Relaxed structures from a DFT study of B on In's site next to interstitial H in InP (F-43m)

They can include metastable forms and reference structures, such as a clean host or a free molecule. Learned potentials proposed many of the starting structures, and made any amorphous part.

A periodic cell (BHIn127P128, charge -1), relaxed in DD-r2SCAN (10.3% exact exchange):
257
Lattice="-11.784 11.784 11.784 11.784 -11.784 11.784 11.784 11.784 -11.784" pbc="T T T"
In 8.962 11.758 -8.963
In 11.909 8.894 -8.893
P 7.367 7.364 -7.364
P 13.266 7.356 -7.355
P 10.346 10.291 -7.396
P 7.447 13.225 -7.447
In 5.893 5.89 -5.89
In 11.784 5.894 -5.894
In 8.857 8.85 -5.917
In 5.942 11.789 -5.94
P 7.343 4.405 -4.405
P 13.253 4.416 -4.416
P 4.416 7.355 -4.41
P 10.302 7.363 -4.421
P 7.374 10.308 -4.43
In 5.896 8.836 -2.953
In 11.782 8.838 -2.953
In 2.963 11.789 -2.961
In 8.841 11.783 -2.953
In 5.896 14.732 -2.957
In 5.859 2.93 -2.929
In 11.781 2.944 -2.943
In 17.676 2.943 -2.943
In 2.945 5.873 -2.934
In 8.826 5.888 -2.948
In 14.728 5.888 -2.943
In 2.933 17.701 -2.926
P 7.357 1.466 -1.466
P 13.255 1.47 -1.47
P 19.148 1.48 -1.48
P 10.305 4.417 -1.472
P 16.199 4.417 -1.469
P 7.334 7.337 -1.467
P 1.475 7.364 -1.472
P 13.254 7.365 -1.473
P 4.422 10.31 -1.478
P 10.304 10.303 -1.472
P 1.481 13.256 -1.479
P 7.366 13.256 -1.478
P 4.421 16.205 -1.481
P 4.336 4.336 -1.441
P 1.492 19.18 -1.437
In 5.867 -0.003 0.004
In 11.778 -0.002 0.002
In 17.68 0.014 -0.014
In 2.82 2.821 0.026
In 8.83 2.942 0.002
In 14.728 2.944 0.006
In 5.844 5.842 -0.005
In 11.78 5.891 -0.001
In 2.947 8.838 -0.001
In 8.822 8.821 -0.005
In 0.001 11.789 0.002
In 5.892 11.785 -0.003
In 2.945 14.737 -0.001
In 0.003 17.7 0.004
P 1.34 -1.341 1.341
P 7.358 -1.475 1.475
P 13.255 -1.474 1.474
P 19.144 -1.465 1.465
P 4.387 1.437 1.493
P 10.311 1.48 1.482
P 16.203 1.472 1.476
P 1.464 4.424 1.465
P 7.353 4.41 1.477
P 13.253 4.421 1.477
P -1.472 7.364 1.476
P 4.416 7.359 1.473
P 10.305 7.361 1.474
P 1.473 10.312 1.474
P 7.362 10.307 1.47
P -1.48 13.256 1.482
P 4.418 13.257 1.47
P 1.474 16.209 1.475
P -1.438 19.18 1.493
In 0.025 2.821 2.821
In 11.782 -2.947 2.948
In 17.686 -2.943 2.943
In 2.89 -0.126 2.891
In 8.83 0.001 2.946
In 14.73 0.001 2.948
In 5.867 2.927 2.934
In 17.694 2.934 2.946
In -2.935 5.873 2.946
In 2.943 5.881 2.943
In 8.83 5.887 2.948
In -0.001 8.838 2.948
In 5.895 8.831 2.948
In 11.783 8.836 2.946
In 2.947 11.785 2.948
In 8.839 11.778 2.945
In -0.002 14.737 2.946
In 5.895 14.727 2.945
In -2.927 17.701 2.934
In 5.893 -2.957 2.957
In 11.778 2.961 2.963
In 14.731 5.889 2.953
In -2.962 11.789 2.963
In 2.956 17.675 2.957
P -1.441 4.336 4.337
P 7.375 -4.425 4.426
P 13.261 -4.419 4.419
P 4.428 -1.483 4.429
P 10.31 -1.47 4.419
P 16.209 -1.473 4.417
P 1.492 1.437 4.388
P 7.362 1.481 4.421
P 13.257 1.478 4.423
P 4.419 4.417 4.42
P 10.316 4.449 4.447
P 16.213 4.411 4.417
P -4.411 7.355 4.417
P 1.472 7.359 4.417
P 7.373 7.367 4.429
P 13.256 7.367 4.426
P -1.479 10.31 4.423
P 4.419 10.307 4.419
P 10.312 10.308 4.42
P 1.47 13.257 4.419
P 7.366 13.253 4.416
P -1.482 16.205 4.421
P 4.425 16.192 4.426
In -0.006 5.842 5.844
In 5.895 -5.896 5.896
In 11.783 -5.893 5.894
In 2.956 -2.957 5.893
In 8.84 -2.945 5.896
In 14.736 -2.948 5.896
In 0.003 -0.003 5.868
In 5.889 -0.001 5.89
In 11.782 0.003 5.893
In -2.93 2.93 5.859
In 2.933 2.927 5.867
In 8.836 2.957 5.896
In 14.731 2.954 5.897
In -5.891 5.89 5.894
In 5.893 5.89 5.894
In 11.778 5.94 5.942
In -2.954 8.836 5.897
In 2.947 8.831 5.896
In 8.849 8.838 5.911
In -5.94 11.789 5.942
In -0.004 11.785 5.893
In 5.893 11.784 5.894
In -2.958 14.732 5.896
In 2.944 14.727 5.896
P 16.23 1.467 7.335
P -4.405 4.405 7.343
P -1.468 7.337 7.335
P 7.366 -7.366 7.367
P 13.255 -7.365 7.365
P 4.425 -4.425 7.376
P 10.314 -4.416 7.367
P 1.474 -1.474 7.359
P 7.367 -1.47 7.368
P 13.26 -1.47 7.363
P -1.467 1.466 7.357
P 4.421 1.481 7.363
P 10.311 1.478 7.367
P 1.476 4.41 7.354
P 7.379 4.441 7.379
P 13.26 4.43 7.374
P -7.365 7.364 7.368
P 4.429 7.367 7.374
P 10.343 7.447 7.448
P -4.431 10.308 7.374
P 1.469 10.307 7.363
P 7.364 10.312 7.365
P -7.448 13.225 7.448
P -1.479 13.256 7.367
P 4.415 13.253 7.367
In 8.84 -5.893 8.841
In 5.895 -2.945 8.841
In 11.79 -2.945 8.84
In 2.945 0.001 8.831
In 8.84 0.002 8.84
In 0.001 2.942 8.831
In 5.896 2.957 8.836
In 11.785 2.953 8.842
In -2.948 5.888 8.827
In 2.947 5.887 8.831
In -0.006 8.821 8.823
In -2.954 11.783 8.842
In 2.944 11.778 8.84
In 11.809 -8.853 8.854
In 8.854 5.925 8.855
In -5.917 8.85 8.858
In 5.91 8.838 8.85
In 8.853 11.758 8.854
In 11.809 8.963 8.963
In -8.964 11.758 8.963
P 10.303 -7.365 10.304
P 7.366 -4.416 10.315
P 4.418 -1.47 10.311
P 10.313 -1.472 10.314
P 1.481 1.48 10.312
P 7.366 1.478 10.312
P -1.473 4.417 10.306
P 4.446 4.449 10.317
P 10.317 4.427 10.318
P -4.422 7.363 10.303
P 1.473 7.361 10.306
P 7.447 7.447 10.343
P -7.397 10.291 10.347
P -1.473 10.303 10.305
P 4.419 10.308 10.312
H 10.45 -10.45 10.45
P 12.969 -10.467 10.467
P 10.466 10.598 10.467
B 11.146 -11.146 11.147
In 8.853 -8.853 11.81
In 5.893 -5.893 11.784
In 11.77 -5.896 11.77
In 2.947 -2.948 11.783
In 8.839 -2.945 11.79
In 0.001 -0.002 11.779
In 5.892 0.003 11.783
In -2.944 2.944 11.782
In 2.963 2.961 11.779
In 8.841 2.953 11.786
In -5.895 5.894 11.785
In -0.002 5.891 11.781
In 5.942 5.94 11.779
In -2.954 8.838 11.783
In 2.946 8.836 11.783
In 8.962 8.964 11.81
In -8.894 8.894 11.91
P 10.466 -10.467 12.97
P 7.364 -7.365 13.256
P 4.419 -4.419 13.261
P 1.473 -1.474 13.256
P 7.362 -1.47 13.261
P -1.471 1.47 13.256
P 4.422 1.478 13.258
P -4.417 4.416 13.254
P 1.476 4.421 13.254
P 7.373 4.43 13.26
P -7.356 7.356 13.267
P -1.474 7.365 13.254
P 4.425 7.367 13.257
In 5.895 -2.948 14.737
In 2.947 0.001 14.73
In 0.006 2.944 14.729
In 5.896 2.954 14.732
In -2.944 5.889 14.729
In 2.952 5.889 14.732
P 4.416 -1.473 16.209
P 1.475 1.472 16.204
P 7.334 1.467 16.231
P -1.47 4.417 16.2
P 4.416 4.41 16.213
In 2.942 -2.943 17.687
In -0.014 0.014 17.681
In -2.944 2.943 17.677
In 2.945 2.934 17.695
P 1.464 -1.465 19.144
P -1.481 1.48 19.149

A periodic cell (BHIn127P128, charge +1), relaxed in r2SCAN:
257
Lattice="-11.8135 11.8135 11.8135 11.8135 -11.8135 11.8135 11.8135 11.8135 -11.8135" pbc="T T T"
In 8.782 11.805 -8.782
P 13.26 7.467 -7.467
P 10.345 10.343 -7.405
P 7.339 13.312 -7.339
In 11.812 5.951 -5.953
In 5.9 5.9 -5.9
In 8.867 8.855 -5.915
In 5.878 11.807 -5.879
P 7.368 4.42 -4.42
P 4.415 7.359 -4.416
P 10.335 7.383 -4.434
P 7.383 10.326 -4.434
P 4.412 13.293 -4.412
In 8.854 5.901 -2.956
In 14.767 5.91 -2.97
In 5.903 8.844 -2.954
In 11.811 8.86 -2.955
In 8.858 11.806 -2.954
In 2.969 17.695 -2.969
In 5.89 2.948 -2.935
In 2.936 5.878 -2.937
In 2.942 11.806 -2.943
In 5.904 14.763 -2.945
P 7.395 1.482 -1.479
P 13.289 1.485 -1.486
P 10.34 4.431 -1.484
P 16.247 4.43 -1.487
P 7.354 7.348 -1.472
P 1.472 7.38 -1.473
P 13.292 7.382 -1.484
P 4.431 10.33 -1.479
P 10.328 10.327 -1.476
P 1.468 13.284 -1.468
P 7.384 13.286 -1.477
P 4.428 16.238 -1.467
P 1.486 19.165 -1.487
P 4.345 4.346 -1.447
In 11.821 0.008 0.008
In 17.721 0.002 0.002
In 2.873 2.814 0.032
In 8.87 2.957 0.002
In 14.767 2.955 -0.007
In -0.003 5.906 0.002
In 5.861 5.859 0
In 11.816 5.906 -0.007
In 8.843 8.84 -0.007
In 2.953 8.858 0.002
In -0.008 11.806 0.008
In 5.907 11.807 -0.003
In 2.952 14.754 0.005
In 0.01 17.685 -0.01
H -0.841 0.84 0.841
P 7.395 -1.479 1.482
P 13.289 -1.486 1.485
P 4.468 1.468 1.468
P 10.343 1.485 1.485
P 16.242 1.476 1.476
P 1.47 4.408 1.468
P 7.386 4.431 1.476
P 13.29 4.429 1.473
P -1.476 7.384 1.476
P 4.429 7.379 1.478
P 10.334 7.379 1.469
P 1.485 10.338 1.485
P 7.382 10.329 1.473
P -1.485 13.283 1.485
P 4.434 13.282 1.479
P 1.479 16.232 1.482
P -1.468 19.158 1.468
P -1.659 1.658 1.658
In 2.873 0.031 2.815
In -0.032 20.753 2.815
In 5.89 -2.935 2.949
In 2.958 5.898 2.946
In 14.758 5.908 2.949
In 11.808 8.86 2.94
In 8.856 11.815 2.943
In 2.935 17.736 2.949
In 8.87 0.002 2.957
In 14.767 -0.008 2.955
In 0.008 3.031 3.031
In 5.921 2.964 2.964
In 11.816 2.964 2.964
In 17.695 2.962 2.962
In -2.962 5.931 2.962
In 8.861 5.914 2.958
In 0.007 8.859 2.955
In 5.912 8.857 2.959
In -2.965 11.81 2.964
In 2.972 11.806 2.97
In -0.003 14.756 2.957
In 5.899 14.771 2.952
In -2.964 17.705 2.964
P 4.346 -1.447 4.347
P 7.368 -4.421 4.42
P 10.34 -1.484 4.431
P 16.247 -1.487 4.43
P 1.47 1.467 4.408
P 7.386 1.476 4.432
P 13.29 1.473 4.429
P 4.434 4.432 4.432
P 10.337 4.444 4.444
P 16.228 4.438 4.438
P -4.438 7.399 4.438
P 1.487 7.38 4.43
P 7.393 7.393 4.445
P 13.28 7.384 4.424
P -1.473 10.336 4.429
P 10.331 10.334 4.418
P -4.445 13.29 4.444
P 1.483 13.286 4.431
P 7.381 13.29 4.427
P -1.477 16.24 4.432
P 4.42 16.258 4.42
P -4.433 19.192 4.432
P -1.499 4.474 4.475
P 4.464 10.341 4.459
In 5.9 -5.9 5.901
In 8.854 -2.956 5.901
In 14.767 -2.97 5.91
In 2.936 -2.937 5.878
In -0.003 0.002 5.906
In 5.862 0 5.86
In 11.816 -0.007 5.906
In 2.958 2.946 5.898
In 14.758 2.949 5.909
In -2.962 2.962 5.932
In 8.861 2.957 5.915
In -5.905 5.904 5.904
In 0.006 5.934 5.935
In 5.912 5.913 5.913
In 11.812 5.925 5.925
In -2.95 8.868 5.909
In 2.969 8.86 5.91
In 8.864 8.878 5.923
In -5.926 11.814 5.925
In 0.006 11.811 5.906
In -2.958 14.765 5.915
In 2.956 14.772 5.901
In 5.953 11.814 5.951
P 7.354 -1.472 7.349
P 1.472 16.272 7.349
P 4.415 -4.416 7.359
P 10.335 -4.434 7.383
P 1.472 -1.473 7.38
P 13.292 -1.484 7.382
P -1.476 1.475 7.385
P 4.43 1.478 7.38
P 10.335 1.469 7.379
P -4.439 4.438 7.399
P 1.487 4.43 7.38
P 7.393 4.445 7.393
P 13.28 4.424 7.385
P -7.381 7.381 7.381
P -1.48 7.401 7.401
P 4.454 7.398 7.398
P 10.342 7.419 7.419
P -4.425 10.347 7.385
P 1.483 10.334 7.382
P -7.42 13.284 7.419
P -1.469 13.292 7.379
P 4.433 13.292 7.383
P 13.26 -7.467 7.467
P 7.467 10.366 7.467
In 5.903 -2.954 8.844
In 8.843 -0.007 8.841
In -5.882 8.844 8.844
In 0.007 14.784 8.841
In 8.867 -5.916 8.855
In 11.811 -2.955 8.86
In 2.953 0.002 8.859
In 11.808 2.94 8.861
In 0.007 2.955 8.859
In 5.912 2.959 8.858
In -2.95 5.909 8.868
In 2.969 5.91 8.86
In 8.864 5.923 8.878
In 0.007 8.87 8.871
In 5.935 8.877 8.877
In 11.874 8.866 8.866
In -8.867 11.753 8.866
In -2.941 11.818 8.861
In 2.955 11.815 8.86
In 8.998 11.844 8.94
In 5.915 14.759 8.855
P 10.346 -7.405 10.343
P 7.383 -4.434 10.326
P 4.431 -1.479 10.33
P 10.328 -1.476 10.327
P 1.486 1.485 10.338
P 7.382 1.473 10.33
P -1.473 4.429 10.336
P 10.331 4.418 10.334
P 4.465 4.459 10.342
P -4.425 7.384 10.347
P 1.483 7.382 10.335
P -7.352 10.327 10.327
P -1.471 10.345 10.345
P 4.433 10.341 10.341
P 7.405 13.281 10.343
P 7.467 7.468 10.367
P 10.686 10.531 10.532
P -10.532 12.941 10.532
B -11.393 11.393 11.393
In 8.782 -8.783 11.805
In 5.879 -5.879 11.807
In 8.858 -2.954 11.806
In 2.943 -2.943 11.806
In -0.008 0.008 11.806
In 5.907 -0.003 11.807
In 8.856 2.942 11.816
In -2.965 2.964 11.81
In 2.972 2.97 11.806
In -5.926 5.925 11.814
In 0.006 5.906 11.811
In 5.953 5.952 11.814
In -8.867 8.866 11.753
In -2.941 8.861 11.819
In 2.955 8.86 11.815
In 8.998 8.94 11.845
In -5.873 11.803 11.803
P -10.532 10.531 12.941
P 7.339 -7.339 13.312
P 4.412 -4.413 13.293
P 1.468 -1.468 13.284
P 7.384 -1.477 13.286
P -1.485 1.485 13.283
P 4.434 1.478 13.282
P -4.445 4.444 13.29
P 1.483 4.431 13.286
P 7.381 4.427 13.29
P -7.419 7.419 13.284
P -1.469 7.379 13.292
P 4.433 7.383 13.292
P 7.405 10.343 13.281
In 5.904 -2.946 14.763
In 2.952 0.005 14.754
In -0.003 2.957 14.756
In 5.899 2.952 14.771
In -2.958 5.914 14.765
In 2.956 5.901 14.772
In 0.007 8.841 14.784
In 5.915 8.855 14.76
P 4.428 -1.467 16.238
P 1.479 1.482 16.232
P -1.477 4.432 16.241
P 4.42 4.42 16.258
P 1.472 7.348 16.272
In 2.969 -2.97 17.695
In 0.009 -0.01 17.686
In 2.935 2.949 17.736
In -2.964 2.963 17.705
In -0.001 5.86 17.765
P 1.486 -1.487 19.165
P -1.468 1.468 19.158
P -4.432 4.432 19.192
In -0.032 2.814 20.753

A periodic cell (BHIn127P128, charge -1), relaxed in r2SCAN:
257
Lattice="-11.8135 11.8135 11.8135 11.8135 -11.8135 11.8135 11.8135 11.8135 -11.8135" pbc="T T T"
In 8.986 11.787 -8.986
In 11.941 8.916 -8.916
P 7.467 13.258 -7.466
P 7.386 7.383 -7.383
P 13.299 7.374 -7.374
P 10.373 10.316 -7.415
In 5.957 11.819 -5.955
In 5.908 5.905 -5.905
In 11.814 5.909 -5.909
In 8.879 8.872 -5.932
P 7.361 4.416 -4.416
P 13.286 4.427 -4.427
P 4.428 7.373 -4.421
P 10.328 7.381 -4.432
P 7.392 10.334 -4.441
In 11.81 2.951 -2.951
In 17.72 2.95 -2.95
In 8.848 5.902 -2.955
In 14.765 5.903 -2.95
In 5.911 8.858 -2.961
In 11.812 8.86 -2.961
In 2.97 11.819 -2.969
In 8.863 11.812 -2.96
In 5.91 14.769 -2.964
In 5.873 2.937 -2.937
In 2.953 5.888 -2.941
In 2.94 17.745 -2.934
P 7.375 1.47 -1.47
P 13.288 1.474 -1.474
P 19.197 1.484 -1.484
P 10.331 4.428 -1.476
P 16.24 4.428 -1.473
P 1.479 7.383 -1.475
P 7.353 7.355 -1.471
P 13.287 7.384 -1.477
P 4.433 10.336 -1.482
P 10.33 10.328 -1.476
P 1.485 13.289 -1.483
P 7.384 13.29 -1.482
P 4.431 16.246 -1.484
P 4.346 4.346 -1.444
P 1.496 19.228 -1.44
In 5.882 -0.003 0.004
In 11.808 -0.002 0.002
In 17.724 0.014 -0.014
In 2.826 2.827 0.027
In 8.852 2.949 0.001
In 14.765 2.952 0.006
In 5.858 5.856 -0.005
In 11.809 5.906 -0.001
In 8.844 8.843 -0.005
In 2.954 8.86 -0.001
In 0.001 11.818 0.002
In 5.907 11.815 -0.003
In 2.952 14.774 -0.001
In 0.003 17.744 0.004
P 1.34 -1.341 1.341
P 7.376 -1.478 1.478
P 13.288 -1.478 1.478
P 19.192 -1.468 1.468
P 4.398 1.44 1.497
P 10.337 1.483 1.485
P 16.244 1.475 1.48
P 1.467 4.435 1.468
P 7.371 4.421 1.48
P 13.286 4.432 1.481
P -1.476 7.383 1.48
P 4.428 7.377 1.477
P 10.331 7.38 1.477
P 1.477 10.338 1.478
P 7.381 10.333 1.473
P -1.484 13.289 1.485
P 4.429 13.291 1.474
P 1.478 16.249 1.479
P -1.44 19.229 1.497
In 0.026 2.828 2.827
In 2.896 -0.127 2.897
In 5.881 2.934 2.941
In -2.934 17.745 2.941
In 5.907 -2.965 2.965
In 11.812 -2.955 2.955
In 17.731 -2.95 2.95
In 8.852 0.001 2.953
In 14.767 0.001 2.955
In 17.739 2.941 2.954
In 11.807 2.969 2.971
In -2.942 5.888 2.954
In 2.95 5.896 2.951
In 8.852 5.902 2.955
In 14.768 5.903 2.96
In -0.001 8.86 2.955
In 5.91 8.853 2.955
In 11.812 8.859 2.954
In -2.969 11.819 2.971
In 2.954 11.814 2.955
In 8.861 11.807 2.952
In -0.002 14.774 2.953
In 5.91 14.764 2.953
In 2.964 17.719 2.965
P -1.445 4.346 4.347
P 7.393 -4.437 4.437
P 13.294 -4.43 4.43
P 4.438 -1.486 4.439
P 10.335 -1.474 4.43
P 16.25 -1.477 4.428
P 1.497 1.44 4.399
P 7.381 1.485 4.433
P 13.29 1.482 4.434
P 4.43 4.428 4.431
P 16.253 4.421 4.428
P -4.422 7.373 4.428
P 1.476 7.377 4.428
P 7.391 7.385 4.441
P 13.289 7.385 4.436
P -1.483 10.336 4.434
P 4.43 10.333 4.431
P 10.337 10.334 4.431
P 1.473 13.291 4.43
P 7.385 13.287 4.427
P -1.485 16.246 4.433
P 4.436 16.233 4.437
P 10.342 4.46 4.458
In 5.91 -5.911 5.911
In 11.813 -5.908 5.908
In 2.964 -2.965 5.909
In 8.862 -2.952 5.911
In 14.773 -2.955 5.91
In 0.003 -0.003 5.883
In 5.904 -0.001 5.905
In 11.812 0.003 5.907
In -2.938 2.937 5.874
In 2.941 2.934 5.882
In 8.858 2.964 5.911
In 14.768 2.961 5.911
In -5.906 5.905 5.909
In -0.006 5.856 5.859
In 5.908 5.905 5.908
In -2.962 8.858 5.912
In 2.955 8.853 5.911
In 8.872 8.86 5.926
In -0.004 11.814 5.908
In 5.908 11.813 5.909
In -2.965 14.769 5.911
In 2.952 14.764 5.911
In 11.807 5.955 5.957
In -5.956 11.819 5.957
P 7.384 -7.385 7.385
P 13.289 -7.383 7.383
P 4.436 -4.437 7.394
P 10.34 -4.427 7.385
P 1.478 -1.478 7.378
P 7.386 -1.474 7.387
P 13.294 -1.473 7.381
P -1.471 1.47 7.376
P 4.432 1.485 7.382
P 10.337 1.482 7.385
P 16.271 1.471 7.353
P -4.417 4.416 7.362
P 1.479 4.421 7.372
P 13.293 4.441 7.393
P 7.397 4.452 7.398
P -7.384 7.383 7.386
P -1.472 7.355 7.353
P 4.44 7.386 7.392
P -4.442 10.333 7.393
P 1.473 10.333 7.382
P 7.383 10.337 7.384
P -1.483 13.289 7.385
P 4.426 13.286 7.386
P 10.369 7.466 7.468
P -7.467 13.258 7.468
In -2.956 5.903 8.849
In -0.006 8.843 8.845
In 11.839 -8.876 8.876
In 8.863 -5.907 8.863
In 5.91 -2.952 8.863
In 11.819 -2.952 8.862
In 2.952 0.001 8.853
In 8.862 0.002 8.863
In 0.001 2.95 8.853
In 5.91 2.965 8.859
In 11.814 2.96 8.864
In 2.955 5.902 8.853
In 8.876 5.94 8.877
In -5.933 8.872 8.88
In 5.926 8.86 8.873
In -2.961 11.812 8.864
In 2.952 11.807 8.862
In 8.876 11.787 8.876
In 11.839 8.986 8.986
In -8.987 11.787 8.986
P 10.329 -7.383 10.329
P 7.385 -4.427 10.341
P 4.429 -1.474 10.336
P 10.339 -1.476 10.34
P 1.485 1.484 10.338
P 7.384 1.482 10.338
P -1.477 4.429 10.332
P 10.343 4.438 10.344
P 4.458 4.461 10.343
P -4.433 7.381 10.329
P 1.477 7.38 10.332
P -1.477 10.328 10.33
P 4.43 10.334 10.338
P 7.467 7.467 10.37
P -7.416 10.316 10.374
H 10.475 -10.475 10.475
P 12.999 -10.495 10.496
P 10.495 10.628 10.496
B 11.172 -11.173 11.173
In 8.876 -8.876 11.84
In 5.908 -5.908 11.814
In 11.799 -5.911 11.799
In 2.954 -2.955 11.813
In 8.861 -2.952 11.82
In 0.001 -0.001 11.809
In 5.907 0.003 11.813
In -2.952 2.951 11.811
In 2.97 2.969 11.808
In 8.864 2.96 11.815
In -5.91 5.909 11.815
In -0.002 5.906 11.81
In 5.957 5.955 11.808
In -2.962 8.86 11.813
In 2.953 8.859 11.813
In 8.986 8.987 11.84
In -8.917 8.916 11.941
P 10.495 -10.495 13
P 7.383 -7.383 13.29
P 4.43 -4.43 13.294
P 1.477 -1.478 13.289
P 7.381 -1.473 13.294
P -1.474 1.474 13.289
P 4.433 1.482 13.291
P -4.428 4.427 13.287
P 1.48 4.433 13.287
P 7.392 4.442 13.294
P -7.375 7.374 13.3
P -1.478 7.384 13.288
P 4.436 7.386 13.29
In 5.909 -2.955 14.774
In 2.954 0.001 14.767
In 0.006 2.952 14.766
In 5.911 2.961 14.769
In -2.951 5.903 14.766
In 2.96 5.903 14.769
P 4.427 -1.477 16.25
P 1.479 1.476 16.244
P -1.474 4.428 16.24
P 7.352 1.471 16.272
P 4.428 4.422 16.254
In 2.95 -2.951 17.731
In -0.015 0.014 17.725
In 2.953 2.941 17.739
In -2.951 2.95 17.721
P 1.467 -1.468 19.192
P -1.485 1.485 19.197
